Relaxed structures from a DFT study of gaseous Ni(CO)3(OH2); name: aquatricarbonylnickel

They can include metastable forms and fragments. An ion may have rearranged or come apart. Learned potentials proposed many of the starting structures.

The cation of Ni(CO)3(OH2) (3 C, 2 H, 1 Ni and 4 O atoms, charge +1, doublet), relaxed in ωB97X-D3(BJ):
10
pbc="F F F"
Ni 0.079 0.189 0.083
C -1.77 0.802 0.328
O -2.809 1.213 0.402
C 1.027 1.42 1.286
O 1.577 2.095 1.989
C 1.149 0.396 -1.55
O 1.705 0.585 -2.503
O -0.272 -1.856 -0.02
H 0.305 -2.511 -0.427
H -0.989 -2.332 0.412

The anion of Ni(CO)3(OH2) (3 C, 2 H, 1 Ni and 4 O atoms, charge -1, doublet), relaxed in ωB97X-D3(BJ):
10
pbc="F F F"
Ni 0.033 0.874 -0.189
C -1.65 0.876 0.352
O -2.754 0.872 0.707
C 1.334 1.157 0.976
O 2.184 1.336 1.741
C 0.409 0.593 -1.894
O 0.653 0.401 -3.009
O 0.084 -2.418 0.467
H 0.507 -1.593 0.169
H -0.799 -2.098 0.681
